Relaxed crystal structures

Nd10In3Te3 (P-62m), relaxed in r2SCAN+rVV10:
{"group": "P-62m", "cell": {"a": 9.309, "c": 6.574}, "sites": [["Nd", "3f", 0.2428, 0, 0], ["Nd", "3g", 0.7552, 0, 0.5], ["Nd", "4h", "1/3", "2/3", 0.2503], ["In", "3f", 0.609, 0, 0], ["Te", "3g", 0.3855, 0, 0.5]]}

Nd5Tl2Te2 (Cmce), relaxed in r2SCAN+rVV10:
{"group": "Cmce", "cell": {"a": 15.906, "b": 8.389, "c": 8.358}, "sites": [["Nd", "4a", 0, 0, 0], ["Nd", "16g", 0.1352, 0.1689, 0.3329], ["Tl", "8f", 0, 0.1292, 0.6288], ["Te", "8d", 0.2024, 0, 0]]}
